Monoclinic SrY2Se4 from first principles

This crystal was derived from SrY2Te4 (P2/m; itself a constructed crystal) by replacing Te by Se.

Structure relaxed by HSE06 in the program VASP. Also run on that structure: GLLB-SC (GPAW). Relaxed separately: r2SCAN (VASP) and the machine-learned potential PET-OMAD-S.

Computing times, on virtual CPUs of a shared Intel Xeon server
Method | k-points | One run
HSE06 (VASP) | 2×3×2 | not given
r2SCAN (VASP) | 4×6×4 | not given
GLLB-SC (GPAW) | 4×6×4 | 6.4 min on 2 CPUs
SCAN (VASP) | 4×6×4 | not given
TASK (GPAW) | 4×6×4 | 5.8 min on 2 CPUs
HSE12s (VASP) | 2×3×2 | not given
PET-OMAD-S | n/a | under 1 s on 1 CPU
One run is the wall time to compute the 7-atom cell from scratch, at fixed geometry with those k-points, plus any analysis of its bands, orbitals and charges, which differs between methods. Semilocal runs correct the energies, forces and stresses of HSE06 (VASP) for a coarse k-mesh, and a single run's time leaves them out.

The HSE06 k-mesh is coarse, which can put its gap about 0.1 eV off.

Property | HSE06 | r2SCAN | PET-OMAD-S | GLLB-SC
Band gap (eV) | 2.11 | 1.66 | n/a | 2.95
Formation energy (eV/atom) | −2.206 | −2.258 | −1.960 | n/a
Volume per atom (Å³) | 30.30 | 30.41 | 29.24 | n/a
Bulk modulus (GPa) | 42 | 43 | 41 | n/a
Harmonic-mean electron mass (m_e) | n/a | 0.443 | n/a | 0.475
Harmonic-mean hole mass (m_e) | n/a | 0.59 | n/a | 0.61
Shear modulus (GPa) | 27 | 28 | 26 | n/a
Debye temperature from elasticity (K) | 260 | 263 | 251 | n/a
Highest TO phonon at Γ (cm⁻¹) | n/a | n/a | 217 | n/a

In HSE06 the gap is direct; the valence edge is mainly Se p; the conduction edge is mainly Y d.

At 0 K, PBEsol in the program GPAW finds no imaginary vibration at the zone centre.

The crystal is monoclinic, P2/m (No. 10), with a = 7.044 Å, b = 4.175 Å, c = 7.558 Å, β = 107.4°. Its sites are Sr 1a (0, 0, 0); Y 1f (0, 1/2, 1/2), 1g (1/2, 0, 1/2); Se 2m (0.237, 0, 0.717), 2n (0.263, 1/2, 0.273). Sr has 6 Se at 3.08 to 3.13 Å; Y has 6 Se at 2.82 to 2.89 Å.